Relaxed crystal structures

BaHoAgSe3 (Cmcm), relaxed in r2SCAN+rVV10:
{"group": "Cmcm", "cell": {"a": 4.234, "b": 14.089, "c": 10.624}, "sites": [["Ag", "4c", 0, 0.468, 0.25], ["Ba", "4c", 0, 0.7505, 0.25], ["Ho", "4a", 0, 0, 0], ["Se", "4c", 0, 0.0784, 0.25], ["Se", "8f", 0, 0.3637, 0.0481]]}
